Relaxed structures from a DFT study of these cases:
- a 2-atom Sb cluster on bare TiN(111), ending in Ti
- a single Sb adatom on bare TiN(111), ending in Ti
- a 3-atom Sb cluster on bare TiN(111), ending in Ti
- a 4-atom Sb cluster on bare TiN(111), ending in Ti
- a 5-atom Sb cluster on bare TiN(111), ending in Ti
- a 6-atom Sb cluster on bare TiN(111), ending in Ti

They can include metastable forms and reference structures, such as a clean host or a free molecule. Learned potentials proposed many of the starting structures, and made any amorphous part.

A slab (N36O12Sb4Ti48), relaxed in RPBE with the first 48 atoms held:
100
Lattice="10.3475 0 0 -5.1737 8.9612 0 0 0 26.7" pbc="T T F"
O 1.725 0 2
O 6.898 0 2
O -0.862 1.494 2
O 4.311 1.494 2
O 1.725 2.987 2
O 6.898 2.987 2
O -0.862 4.481 2
O 4.311 4.481 2
O -3.449 5.974 2
O 1.725 5.974 2
O -0.862 7.468 2
O 4.311 7.468 2
Ti 3.449 0 2.95
Ti 8.623 0 2.95
Ti 0.862 1.494 2.95
Ti 6.036 1.494 2.95
Ti -1.725 2.987 2.95
Ti 3.449 2.987 2.95
Ti 0.862 4.481 2.95
Ti 6.036 4.481 2.95
Ti -1.725 5.974 2.95
Ti 3.449 5.974 2.95
Ti -4.312 7.468 2.95
Ti 0.862 7.468 2.95
N 0 0 4.17
N 5.174 0 4.17
N 2.587 1.494 4.17
N 7.761 1.494 4.17
N 0 2.987 4.17
N 5.174 2.987 4.17
N -2.587 4.481 4.17
N 2.587 4.481 4.17
N 0 5.974 4.17
N 5.174 5.974 4.17
N -2.587 7.468 4.17
N 2.587 7.468 4.17
Ti 1.725 0 5.389
Ti 6.898 0 5.389
Ti -0.862 1.494 5.389
Ti 4.311 1.494 5.389
Ti 1.725 2.987 5.389
Ti 6.898 2.987 5.389
Ti -0.862 4.481 5.389
Ti 4.311 4.481 5.389
Ti -3.449 5.974 5.389
Ti 1.725 5.974 5.389
Ti -0.862 7.468 5.389
Ti 4.311 7.468 5.389
N 3.453 0.007 6.661
N 0.863 1.492 6.661
N 6.037 1.495 6.661
N -1.721 2.98 6.661
N 3.45 2.989 6.661
N 0.861 4.481 6.661
N 6.036 4.481 6.656
N -1.725 5.974 6.656
N 3.441 5.974 6.662
N -4.311 7.468 6.656
N 0.861 7.468 6.661
N 3.45 8.96 6.661
Ti 5.186 0.001 7.918
Ti 2.582 1.505 7.918
Ti 7.755 1.482 7.918
Ti 0.012 2.986 7.918
Ti 5.177 2.993 7.933
Ti -2.583 4.474 7.894
Ti 2.58 4.471 7.918
Ti -0.007 5.974 7.933
Ti 5.166 5.974 7.894
Ti -2.583 7.474 7.894
Ti 2.58 7.478 7.918
Ti -5.17 8.955 7.933
N -3.449 5.974 9.1
N 1.745 0.008 9.17
N 6.898 0 9.153
N -0.865 1.498 9.171
N 4.309 1.489 9.171
N 1.724 2.987 9.153
N 6.919 2.979 9.17
N -0.866 4.459 9.17
N 4.294 4.495 9.17
N 1.73 5.974 9.171
N -0.866 7.49 9.17
N 4.294 7.454 9.17
Ti 3.457 0.014 10.341
Ti 0.87 1.488 10.3
Ti 6.044 1.5 10.3
Ti -1.716 2.972 10.341
Ti 3.45 2.998 10.3
Ti 0.853 4.477 10.3
Ti 6.045 4.496 10.274
Ti -1.742 5.974 10.274
Ti 3.432 5.974 10.342
Ti -4.303 7.452 10.274
Ti 0.853 7.472 10.3
Ti 3.45 8.951 10.3
Sb 5.19 3.017 12.531
Sb -0.028 5.974 12.533
Sb -5.16 8.937 12.532
Sb -3.449 5.974 12.583

A slab (N36O12Sb5Ti48), relaxed in PBEsol with the first 48 atoms held:
101
Lattice="10.3475 0 0 -5.1737 8.9612 0 0 0 26.7" pbc="T T F"
O 1.725 0 2
O 6.898 0 2
O -0.862 1.494 2
O 4.311 1.494 2
O 1.725 2.987 2
O 6.898 2.987 2
O -0.862 4.481 2
O 4.311 4.481 2
O -3.449 5.974 2
O 1.725 5.974 2
O -0.862 7.468 2
O 4.311 7.468 2
Ti 3.449 0 2.95
Ti 8.623 0 2.95
Ti 0.862 1.494 2.95
Ti 6.036 1.494 2.95
Ti -1.725 2.987 2.95
Ti 3.449 2.987 2.95
Ti 0.862 4.481 2.95
Ti 6.036 4.481 2.95
Ti -1.725 5.974 2.95
Ti 3.449 5.974 2.95
Ti -4.312 7.468 2.95
Ti 0.862 7.468 2.95
N 0 0 4.17
N 5.174 0 4.17
N 2.587 1.494 4.17
N 7.761 1.494 4.17
N 0 2.987 4.17
N 5.174 2.987 4.17
N -2.587 4.481 4.17
N 2.587 4.481 4.17
N 0 5.974 4.17
N 5.174 5.974 4.17
N -2.587 7.468 4.17
N 2.587 7.468 4.17
Ti 1.725 0 5.389
Ti 6.898 0 5.389
Ti -0.862 1.494 5.389
Ti 4.311 1.494 5.389
Ti 1.725 2.987 5.389
Ti 6.898 2.987 5.389
Ti -0.862 4.481 5.389
Ti 4.311 4.481 5.389
Ti -3.449 5.974 5.389
Ti 1.725 5.974 5.389
Ti -0.862 7.468 5.389
Ti 4.311 7.468 5.389
N 3.448 0.003 6.616
N 0.866 1.494 6.616
N 6.037 1.492 6.609
N -1.726 2.993 6.609
N 3.447 2.984 6.605
N 0.86 4.481 6.609
N 6.031 4.486 6.608
N -1.732 5.985 6.617
N 3.456 5.973 6.608
N -4.31 7.47 6.624
N 0.868 7.47 6.609
N 3.462 8.96 6.617
Ti 7.777 1.496 7.825
Ti -0.002 2.978 7.83
Ti 5.173 2.985 7.822
Ti 2.586 4.479 7.822
Ti 7.741 4.49 7.833
Ti -0.006 5.99 7.825
Ti 5.173 5.973 7.843
Ti 2.605 7.456 7.833
Ti -0.007 8.955 7.83
Ti 0.007 0.012 7.862
Ti 2.582 1.486 7.855
Ti -2.58 7.479 7.862
N 6.891 2.996 9.016
N -0.887 4.484 9.017
N 1.735 5.973 9.016
N 1.74 8.941 9.017
N 1.742 0.03 9.098
N -0.853 1.486 9.094
N 4.311 1.477 9.052
N 1.71 2.979 9.052
N 4.314 4.486 9.067
N -3.435 5.987 9.073
N -0.874 7.472 9.095
N 4.316 7.486 9.073
Ti 6.043 1.513 10.089
Ti 3.453 2.993 10.135
Ti 8.604 2.997 10.119
Ti 0.876 4.496 10.09
Ti -4.312 7.468 10.131
Ti 0.88 7.457 10.119
Ti 3.485 0.013 10.192
Ti 0.855 1.532 10.193
Ti 6.042 4.468 10.165
Ti -1.709 5.942 10.204
Ti 3.435 5.973 10.165
Ti 3.414 8.959 10.204
Sb 5.238 2.87 12.421
Sb -0.576 3.892 12.363
Sb 2.456 4.48 12.423
Sb 5.285 6.176 12.379
Sb 1.09 8.917 12.362

A slab (N36O12Sb5Ti48), relaxed in PBEsol with the first 48 atoms held:
101
Lattice="10.3475 0 0 -5.1737 8.9612 0 0 0 26.7" pbc="T T F"
O 1.725 0 2
O 6.898 0 2
O -0.862 1.494 2
O 4.311 1.494 2
O 1.725 2.987 2
O 6.898 2.987 2
O -0.862 4.481 2
O 4.311 4.481 2
O -3.449 5.974 2
O 1.725 5.974 2
O -0.862 7.468 2
O 4.311 7.468 2
Ti 3.449 0 2.95
Ti 8.623 0 2.95
Ti 0.862 1.494 2.95
Ti 6.036 1.494 2.95
Ti -1.725 2.987 2.95
Ti 3.449 2.987 2.95
Ti 0.862 4.481 2.95
Ti 6.036 4.481 2.95
Ti -1.725 5.974 2.95
Ti 3.449 5.974 2.95
Ti -4.312 7.468 2.95
Ti 0.862 7.468 2.95
N 0 0 4.17
N 5.174 0 4.17
N 2.587 1.494 4.17
N 7.761 1.494 4.17
N 0 2.987 4.17
N 5.174 2.987 4.17
N -2.587 4.481 4.17
N 2.587 4.481 4.17
N 0 5.974 4.17
N 5.174 5.974 4.17
N -2.587 7.468 4.17
N 2.587 7.468 4.17
Ti 1.725 0 5.389
Ti 6.898 0 5.389
Ti -0.862 1.494 5.389
Ti 4.311 1.494 5.389
Ti 1.725 2.987 5.389
Ti 6.898 2.987 5.389
Ti -0.862 4.481 5.389
Ti 4.311 4.481 5.389
Ti -3.449 5.974 5.389
Ti 1.725 5.974 5.389
Ti -0.862 7.468 5.389
Ti 4.311 7.468 5.389
N 3.45 0.001 6.614
N 8.623 0 6.616
N 0.853 1.495 6.61
N 6.041 1.489 6.608
N -1.722 2.988 6.613
N 3.451 2.98 6.606
N 0.865 4.488 6.61
N 6.043 4.478 6.606
N -1.718 5.985 6.609
N 3.449 5.978 6.611
N 0.867 7.471 6.615
N 6.031 7.471 6.611
Ti 2.569 1.498 7.832
Ti 7.766 1.485 7.84
Ti 0.013 3.001 7.837
Ti 5.181 2.979 7.83
Ti -2.581 4.498 7.83
Ti 2.59 4.463 7.825
Ti 5.189 5.965 7.826
Ti -2.603 7.466 7.837
Ti 2.58 7.484 7.847
Ti 0.005 8.955 7.839
Ti 10.333 -0.001 7.855
Ti 0.01 5.988 7.851
N 4.297 1.491 9.033
N 6.912 2.999 9.03
N 4.342 4.434 9.043
N 1.674 0.002 9.057
N 9.483 1.489 9.073
N 1.727 2.987 9.071
N -0.835 4.529 9.054
N -3.446 5.975 9.07
N 1.718 5.98 9.051
N -0.856 7.471 9.07
N 4.314 7.48 9.058
N 1.733 8.953 9.11
Ti 3.468 5.947 10.032
Ti 3.418 0.005 10.089
Ti 6.035 1.505 10.121
Ti -1.704 3.024 10.084
Ti 3.455 2.971 10.146
Ti 6.057 4.47 10.148
Ti 0.848 1.502 10.157
Ti 0.884 4.497 10.151
Ti -1.717 5.996 10.155
Ti 0.866 7.474 10.249
Ti 6.022 7.462 10.155
Ti 8.621 0.006 10.265
Sb 4.715 0.381 12.331
Sb 7.652 2.117 12.327
Sb 3.013 6.667 12.437
Sb 8.6 0.059 13.969
Sb 0.905 7.61 14.061

A slab (N36O12Sb5Ti48), relaxed in PBEsol with the first 48 atoms held:
101
Lattice="10.3475 0 0 -5.1737 8.9612 0 0 0 26.7" pbc="T T F"
O 1.725 0 2
O 6.898 0 2
O -0.862 1.494 2
O 4.311 1.494 2
O 1.725 2.987 2
O 6.898 2.987 2
O -0.862 4.481 2
O 4.311 4.481 2
O -3.449 5.974 2
O 1.725 5.974 2
O -0.862 7.468 2
O 4.311 7.468 2
Ti 3.449 0 2.95
Ti 8.623 0 2.95
Ti 0.862 1.494 2.95
Ti 6.036 1.494 2.95
Ti -1.725 2.987 2.95
Ti 3.449 2.987 2.95
Ti 0.862 4.481 2.95
Ti 6.036 4.481 2.95
Ti -1.725 5.974 2.95
Ti 3.449 5.974 2.95
Ti -4.312 7.468 2.95
Ti 0.862 7.468 2.95
N 0 0 4.17
N 5.174 0 4.17
N 2.587 1.494 4.17
N 7.761 1.494 4.17
N 0 2.987 4.17
N 5.174 2.987 4.17
N -2.587 4.481 4.17
N 2.587 4.481 4.17
N 0 5.974 4.17
N 5.174 5.974 4.17
N -2.587 7.468 4.17
N 2.587 7.468 4.17
Ti 1.725 0 5.389
Ti 6.898 0 5.389
Ti -0.862 1.494 5.389
Ti 4.311 1.494 5.389
Ti 1.725 2.987 5.389
Ti 6.898 2.987 5.389
Ti -0.862 4.481 5.389
Ti 4.311 4.481 5.389
Ti -3.449 5.974 5.389
Ti 1.725 5.974 5.389
Ti -0.862 7.468 5.389
Ti 4.311 7.468 5.389
N 3.446 0.002 6.618
N 0.865 1.492 6.618
N 6.037 1.492 6.611
N -1.726 2.991 6.611
N 3.445 2.979 6.605
N 0.86 4.48 6.611
N 6.029 4.484 6.61
N -1.734 5.983 6.617
N 3.455 5.97 6.61
N -4.311 7.468 6.624
N 0.866 7.469 6.611
N 3.461 8.958 6.617
Ti 7.776 1.494 7.828
Ti -0.004 2.978 7.835
Ti 5.171 2.987 7.828
Ti 2.588 4.479 7.828
Ti 7.74 4.488 7.835
Ti -0.007 5.988 7.829
Ti 5.171 5.97 7.85
Ti 2.603 7.454 7.835
Ti -0.006 8.953 7.835
Ti 0.01 0.012 7.863
Ti 2.582 1.485 7.858
Ti -2.581 7.482 7.862
N 6.889 2.993 9.021
N -0.891 4.483 9.02
N 1.734 5.97 9.021
N 1.741 8.937 9.019
N 1.741 0.029 9.1
N -0.854 1.484 9.104
N 4.31 1.473 9.055
N 1.707 2.976 9.055
N 4.312 4.482 9.076
N -3.44 5.985 9.076
N -0.875 7.47 9.104
N 4.316 7.481 9.075
Ti 6.04 1.508 10.096
Ti 3.45 2.988 10.141
Ti 8.603 2.995 10.125
Ti 0.873 4.491 10.096
Ti 0.879 7.454 10.124
Ti 6.034 7.464 10.138
Ti 3.48 0.012 10.197
Ti 0.857 1.526 10.197
Ti 6.038 4.464 10.176
Ti -1.717 5.938 10.201
Ti 3.434 5.968 10.176
Ti 3.414 8.95 10.201
Sb 5.23 2.864 12.427
Sb -0.606 3.936 12.365
Sb 2.454 4.468 12.428
Sb 5.286 6.172 12.387
Sb 1.139 8.911 12.364

A slab (N36O12Sb5Ti48), relaxed in PBEsol with the first 48 atoms held:
101
Lattice="10.3475 0 0 -5.1737 8.9612 0 0 0 26.7" pbc="T T F"
O 1.725 0 2
O 6.898 0 2
O -0.862 1.494 2
O 4.311 1.494 2
O 1.725 2.987 2
O 6.898 2.987 2
O -0.862 4.481 2
O 4.311 4.481 2
O -3.449 5.974 2
O 1.725 5.974 2
O -0.862 7.468 2
O 4.311 7.468 2
Ti 3.449 0 2.95
Ti 8.623 0 2.95
Ti 0.862 1.494 2.95
Ti 6.036 1.494 2.95
Ti -1.725 2.987 2.95
Ti 3.449 2.987 2.95
Ti 0.862 4.481 2.95
Ti 6.036 4.481 2.95
Ti -1.725 5.974 2.95
Ti 3.449 5.974 2.95
Ti -4.312 7.468 2.95
Ti 0.862 7.468 2.95
N 0 0 4.17
N 5.174 0 4.17
N 2.587 1.494 4.17
N 7.761 1.494 4.17
N 0 2.987 4.17
N 5.174 2.987 4.17
N -2.587 4.481 4.17
N 2.587 4.481 4.17
N 0 5.974 4.17
N 5.174 5.974 4.17
N -2.587 7.468 4.17
N 2.587 7.468 4.17
Ti 1.725 0 5.389
Ti 6.898 0 5.389
Ti -0.862 1.494 5.389
Ti 4.311 1.494 5.389
Ti 1.725 2.987 5.389
Ti 6.898 2.987 5.389
Ti -0.862 4.481 5.389
Ti 4.311 4.481 5.389
Ti -3.449 5.974 5.389
Ti 1.725 5.974 5.389
Ti -0.862 7.468 5.389
Ti 4.311 7.468 5.389
N 3.446 0.003 6.615
N 0.856 1.496 6.611
N 6.034 1.488 6.612
N -1.723 2.985 6.613
N 3.451 2.988 6.612
N 0.859 4.485 6.617
N 6.043 4.476 6.609
N -1.728 5.973 6.611
N 3.449 5.972 6.61
N -4.308 7.469 6.61
N 0.861 7.463 6.615
N 3.448 8.958 6.608
Ti 10.334 0.002 7.832
Ti 2.575 1.515 7.837
Ti 7.76 1.48 7.847
Ti 0.001 2.997 7.848
Ti 5.171 2.993 7.832
Ti -2.579 4.479 7.843
Ti 2.591 4.466 7.839
Ti 5.181 5.967 7.837
Ti -2.577 7.462 7.835
Ti 2.586 7.476 7.833
Ti -0.005 8.939 7.841
Ti -0.02 5.981 7.851
N 1.708 0.026 9.014
N 4.284 1.504 9.023
N 6.915 2.977 9.044
N 1.707 5.981 9.022
N 4.317 7.474 9.037
N 9.472 1.485 9.077
N 1.736 2.99 9.094
N -0.875 4.513 9.078
N 4.324 4.465 9.071
N -3.435 5.948 9.061
N -0.863 7.449 9.117
N 1.743 8.946 9.076
Ti 3.425 0.012 10.142
Ti 6.029 1.481 10.102
Ti 8.608 2.983 10.145
Ti 0.87 4.499 10.127
Ti 3.474 5.985 10.104
Ti 6.036 7.452 10.106
Ti 8.631 0.005 10.202
Ti 0.851 1.478 10.152
Ti 3.464 2.972 10.194
Ti 6.042 4.474 10.168
Ti -1.741 5.968 10.184
Ti 0.887 7.46 10.197
Sb 7.652 1.591 12.35
Sb 1.874 5.827 12.349
Sb 4.511 1.283 12.403
Sb 5.171 5.982 12.364
Sb -3.693 8.855 12.391

A slab (N36O12Sb5Ti48), relaxed in PBEsol with the first 48 atoms held:
101
Lattice="10.3475 0 0 -5.1737 8.9612 0 0 0 26.7" pbc="T T F"
O 1.725 0 2
O 6.898 0 2
O -0.862 1.494 2
O 4.311 1.494 2
O 1.725 2.987 2
O 6.898 2.987 2
O -0.862 4.481 2
O 4.311 4.481 2
O -3.449 5.974 2
O 1.725 5.974 2
O -0.862 7.468 2
O 4.311 7.468 2
Ti 3.449 0 2.95
Ti 8.623 0 2.95
Ti 0.862 1.494 2.95
Ti 6.036 1.494 2.95
Ti -1.725 2.987 2.95
Ti 3.449 2.987 2.95
Ti 0.862 4.481 2.95
Ti 6.036 4.481 2.95
Ti -1.725 5.974 2.95
Ti 3.449 5.974 2.95
Ti -4.312 7.468 2.95
Ti 0.862 7.468 2.95
N 0 0 4.17
N 5.174 0 4.17
N 2.587 1.494 4.17
N 7.761 1.494 4.17
N 0 2.987 4.17
N 5.174 2.987 4.17
N -2.587 4.481 4.17
N 2.587 4.481 4.17
N 0 5.974 4.17
N 5.174 5.974 4.17
N -2.587 7.468 4.17
N 2.587 7.468 4.17
Ti 1.725 0 5.389
Ti 6.898 0 5.389
Ti -0.862 1.494 5.389
Ti 4.311 1.494 5.389
Ti 1.725 2.987 5.389
Ti 6.898 2.987 5.389
Ti -0.862 4.481 5.389
Ti 4.311 4.481 5.389
Ti -3.449 5.974 5.389
Ti 1.725 5.974 5.389
Ti -0.862 7.468 5.389
Ti 4.311 7.468 5.389
N 3.443 0 6.61
N 0.862 1.488 6.615
N 6.032 1.499 6.607
N -1.716 2.994 6.613
N 3.443 2.986 6.611
N 0.864 4.483 6.616
N 6.036 4.485 6.611
N -1.722 5.977 6.61
N 3.447 5.968 6.614
N 0.863 7.47 6.609
N 6.036 7.461 6.614
N 3.453 8.957 6.61
Ti 5.163 0.012 7.822
Ti 2.588 1.497 7.848
Ti 7.766 1.496 7.812
Ti 0.012 2.991 7.844
Ti 5.16 2.996 7.837
Ti -2.577 4.491 7.834
Ti 0 5.979 7.841
Ti -2.587 7.461 7.849
Ti 2.593 7.463 7.834
Ti 5.173 8.944 7.839
Ti 2.585 4.471 7.85
Ti 5.168 5.971 7.851
N 6.909 0.009 9.001
N -0.854 1.492 9.019
N 6.896 2.997 9.013
N 4.314 1.526 9.072
N 1.734 2.977 9.094
N -0.853 4.47 9.068
N 4.291 4.481 9.088
N 1.733 5.967 9.064
N 6.892 5.983 9.068
N -0.872 7.471 9.064
N 4.29 7.453 9.085
N -3.443 8.937 9.067
Ti 3.459 0.005 10.149
Ti 8.609 0.017 10.146
Ti 0.848 1.471 10.14
Ti 6.058 1.487 10.118
Ti 6.045 4.469 10.137
Ti 0.874 7.49 10.126
Ti 3.458 2.994 10.164
Ti 8.605 2.961 10.161
Ti 0.844 4.494 10.163
Ti -1.72 5.972 10.16
Ti 3.427 5.976 10.177
Ti -4.305 7.46 10.166
Sb -0.709 1.537 12.409
Sb 6.745 3.073 12.39
Sb 0.073 5.966 12.401
Sb -2.588 7.552 12.377
Sb 1.653 8.874 12.432

A slab (N36O12Sb5Ti48), relaxed in PBEsol with the first 48 atoms held:
101
Lattice="10.3475 0 0 -5.1737 8.9612 0 0 0 26.7" pbc="T T F"
O 1.725 0 2
O 6.898 0 2
O -0.862 1.494 2
O 4.311 1.494 2
O 1.725 2.987 2
O 6.898 2.987 2
O -0.862 4.481 2
O 4.311 4.481 2
O -3.449 5.974 2
O 1.725 5.974 2
O -0.862 7.468 2
O 4.311 7.468 2
Ti 3.449 0 2.95
Ti 8.623 0 2.95
Ti 0.862 1.494 2.95
Ti 6.036 1.494 2.95
Ti -1.725 2.987 2.95
Ti 3.449 2.987 2.95
Ti 0.862 4.481 2.95
Ti 6.036 4.481 2.95
Ti -1.725 5.974 2.95
Ti 3.449 5.974 2.95
Ti -4.312 7.468 2.95
Ti 0.862 7.468 2.95
N 0 0 4.17
N 5.174 0 4.17
N 2.587 1.494 4.17
N 7.761 1.494 4.17
N 0 2.987 4.17
N 5.174 2.987 4.17
N -2.587 4.481 4.17
N 2.587 4.481 4.17
N 0 5.974 4.17
N 5.174 5.974 4.17
N -2.587 7.468 4.17
N 2.587 7.468 4.17
Ti 1.725 0 5.389
Ti 6.898 0 5.389
Ti -0.862 1.494 5.389
Ti 4.311 1.494 5.389
Ti 1.725 2.987 5.389
Ti 6.898 2.987 5.389
Ti -0.862 4.481 5.389
Ti 4.311 4.481 5.389
Ti -3.449 5.974 5.389
Ti 1.725 5.974 5.389
Ti -0.862 7.468 5.389
Ti 4.311 7.468 5.389
N 3.455 0.006 6.608
N 0.863 1.502 6.613
N 6.042 1.492 6.612
N 3.45 2.991 6.608
N 8.615 2.989 6.611
N 0.858 4.481 6.614
N 6.038 4.485 6.61
N -1.732 5.976 6.61
N 3.45 5.977 6.611
N -4.311 7.473 6.614
N 0.867 7.46 6.608
N 3.456 8.957 6.613
Ti 0.004 0.021 7.843
Ti 2.59 1.493 7.831
Ti 7.778 1.482 7.838
Ti -0.019 2.982 7.839
Ti 5.178 2.993 7.825
Ti 2.589 4.487 7.832
Ti 7.75 4.483 7.845
Ti -0.014 5.978 7.838
Ti 5.168 5.971 7.835
Ti -2.576 7.481 7.833
Ti 2.592 7.459 7.844
Ti 0.007 8.947 7.832
N 4.327 1.478 9.039
N 1.718 2.995 9.031
N 6.904 2.979 9.048
N -3.449 5.99 9.049
N 1.75 0.045 9.064
N -0.859 1.497 9.092
N -0.906 4.486 9.06
N 4.313 4.488 9.082
N 1.713 5.981 9.057
N -0.865 7.47 9.069
N 4.311 7.465 9.063
N 1.752 8.922 9.058
Ti 6.055 1.467 10.099
Ti 3.471 2.974 10.131
Ti 0.831 4.487 10.107
Ti -4.292 7.504 10.094
Ti 0.86 7.454 10.149
Ti 3.472 0.017 10.156
Ti 0.887 1.543 10.171
Ti 8.603 2.99 10.16
Ti 6.034 4.487 10.178
Ti -1.746 5.991 10.156
Ti 3.432 5.957 10.189
Ti 3.47 8.947 10.164
Sb 5.551 2.747 12.313
Sb 2.041 3.943 12.34
Sb 5.423 6.297 12.297
Sb 3.797 3.353 14.5
Sb 4.479 5.989 14.862

A slab (N36O12Sb5Ti48), relaxed in PBEsol with the first 48 atoms held:
101
Lattice="10.3475 0 0 -5.1737 8.9612 0 0 0 26.7" pbc="T T F"
O 1.725 0 2
O 6.898 0 2
O -0.862 1.494 2
O 4.311 1.494 2
O 1.725 2.987 2
O 6.898 2.987 2
O -0.862 4.481 2
O 4.311 4.481 2
O -3.449 5.974 2
O 1.725 5.974 2
O -0.862 7.468 2
O 4.311 7.468 2
Ti 3.449 0 2.95
Ti 8.623 0 2.95
Ti 0.862 1.494 2.95
Ti 6.036 1.494 2.95
Ti -1.725 2.987 2.95
Ti 3.449 2.987 2.95
Ti 0.862 4.481 2.95
Ti 6.036 4.481 2.95
Ti -1.725 5.974 2.95
Ti 3.449 5.974 2.95
Ti -4.312 7.468 2.95
Ti 0.862 7.468 2.95
N 0 0 4.17
N 5.174 0 4.17
N 2.587 1.494 4.17
N 7.761 1.494 4.17
N 0 2.987 4.17
N 5.174 2.987 4.17
N -2.587 4.481 4.17
N 2.587 4.481 4.17
N 0 5.974 4.17
N 5.174 5.974 4.17
N -2.587 7.468 4.17
N 2.587 7.468 4.17
Ti 1.725 0 5.389
Ti 6.898 0 5.389
Ti -0.862 1.494 5.389
Ti 4.311 1.494 5.389
Ti 1.725 2.987 5.389
Ti 6.898 2.987 5.389
Ti -0.862 4.481 5.389
Ti 4.311 4.481 5.389
Ti -3.449 5.974 5.389
Ti 1.725 5.974 5.389
Ti -0.862 7.468 5.389
Ti 4.311 7.468 5.389
N 3.445 0.004 6.609
N 0.857 1.498 6.612
N 6.037 1.491 6.605
N -1.723 2.991 6.613
N 3.442 2.991 6.612
N 0.859 4.48 6.614
N 6.042 4.484 6.606
N -1.72 5.978 6.612
N 3.453 5.974 6.611
N -4.305 7.477 6.609
N 0.866 7.464 6.611
N 3.452 8.96 6.609
Ti 2.579 1.504 7.845
Ti 7.764 1.497 7.834
Ti 5.172 2.983 7.81
Ti -2.579 4.48 7.838
Ti 2.577 4.482 7.832
Ti 5.186 5.992 7.829
Ti -2.585 7.468 7.84
Ti 2.589 7.457 7.836
Ti -5.171 8.96 7.841
Ti -0.007 8.951 7.821
Ti -0.011 2.992 7.851
Ti 0.009 5.978 7.854
N 6.897 0.006 9.039
N 4.282 1.498 9.034
N 4.322 4.502 9.011
N 1.722 0.008 9.068
N 9.466 1.503 9.069
N 1.719 2.996 9.073
N 6.911 2.969 9.052
N -0.854 4.487 9.08
N -3.441 5.993 9.073
N 1.705 5.974 9.079
N -0.839 7.448 9.065
N 4.342 7.458 9.068
Ti 3.459 0 10.116
Ti 6.007 1.499 10.102
Ti 6.05 4.465 10.093
Ti -1.706 5.978 10.145
Ti 3.445 5.973 10.118
Ti 3.458 8.953 10.125
Ti 0.856 1.508 10.161
Ti 3.464 3.011 10.165
Ti 8.609 2.981 10.177
Ti 0.859 4.485 10.169
Ti -4.292 7.473 10.171
Ti 0.878 7.5 10.18
Sb 7.546 1 12.304
Sb 2.56 1.342 12.313
Sb 4.512 4.825 12.304
Sb 4.025 2.838 14.319
Sb 6.399 1.546 14.741

A slab (N36O12Sb5Ti48), relaxed in PBEsol with the first 48 atoms held:
101
Lattice="10.3475 0 0 -5.1737 8.9612 0 0 0 26.7" pbc="T T F"
O 1.725 0 2
O 6.898 0 2
O -0.862 1.494 2
O 4.311 1.494 2
O 1.725 2.987 2
O 6.898 2.987 2
O -0.862 4.481 2
O 4.311 4.481 2
O -3.449 5.974 2
O 1.725 5.974 2
O -0.862 7.468 2
O 4.311 7.468 2
Ti 3.449 0 2.95
Ti 8.623 0 2.95
Ti 0.862 1.494 2.95
Ti 6.036 1.494 2.95
Ti -1.725 2.987 2.95
Ti 3.449 2.987 2.95
Ti 0.862 4.481 2.95
Ti 6.036 4.481 2.95
Ti -1.725 5.974 2.95
Ti 3.449 5.974 2.95
Ti -4.312 7.468 2.95
Ti 0.862 7.468 2.95
N 0 0 4.17
N 5.174 0 4.17
N 2.587 1.494 4.17
N 7.761 1.494 4.17
N 0 2.987 4.17
N 5.174 2.987 4.17
N -2.587 4.481 4.17
N 2.587 4.481 4.17
N 0 5.974 4.17
N 5.174 5.974 4.17
N -2.587 7.468 4.17
N 2.587 7.468 4.17
Ti 1.725 0 5.389
Ti 6.898 0 5.389
Ti -0.862 1.494 5.389
Ti 4.311 1.494 5.389
Ti 1.725 2.987 5.389
Ti 6.898 2.987 5.389
Ti -0.862 4.481 5.389
Ti 4.311 4.481 5.389
Ti -3.449 5.974 5.389
Ti 1.725 5.974 5.389
Ti -0.862 7.468 5.389
Ti 4.311 7.468 5.389
N 3.461 0.002 6.612
N 8.627 0.001 6.614
N 0.865 1.495 6.609
N 6.033 1.496 6.611
N 3.441 2.988 6.613
N 8.622 2.984 6.612
N 0.862 4.48 6.614
N 6.028 4.484 6.614
N -1.722 5.973 6.609
N 3.438 5.973 6.613
N -4.308 7.464 6.61
N 0.869 7.462 6.614
Ti 5.191 0.001 7.839
Ti 2.593 1.481 7.839
Ti 7.751 1.485 7.838
Ti 0.001 3 7.845
Ti 5.163 2.99 7.841
Ti 7.754 4.472 7.818
Ti 5.16 5.988 7.831
Ti -2.579 7.48 7.827
Ti 2.597 7.484 7.845
Ti -5.161 8.945 7.836
Ti 2.566 4.474 7.854
Ti 0.009 5.956 7.856
N -0.865 1.507 9.032
N 6.867 2.99 9.049
N 6.877 5.983 9.005
N 6.935 0.004 9.077
N 4.316 1.474 9.058
N 1.715 2.983 9.073
N -0.859 4.457 9.068
N 4.287 4.485 9.055
N 1.718 5.964 9.082
N -0.85 7.471 9.051
N 4.313 7.507 9.079
N -3.403 8.932 9.08
Ti 0.874 1.482 10.102
Ti 6.022 1.505 10.127
Ti -1.733 5.955 10.095
Ti 3.442 6.002 10.128
Ti -4.288 7.447 10.131
Ti 0.867 7.46 10.145
Ti 8.653 0.054 10.176
Ti 3.45 2.984 10.161
Ti 8.592 2.998 10.164
Ti 0.851 4.456 10.243
Ti 6.012 4.496 10.175
Ti -1.681 8.94 10.189
Sb -0.315 2.258 12.335
Sb 5.338 2.772 12.412
Sb 2.976 4.598 12.422
Sb -3.328 6.043 12.373
Sb -0.2 6.151 12.381
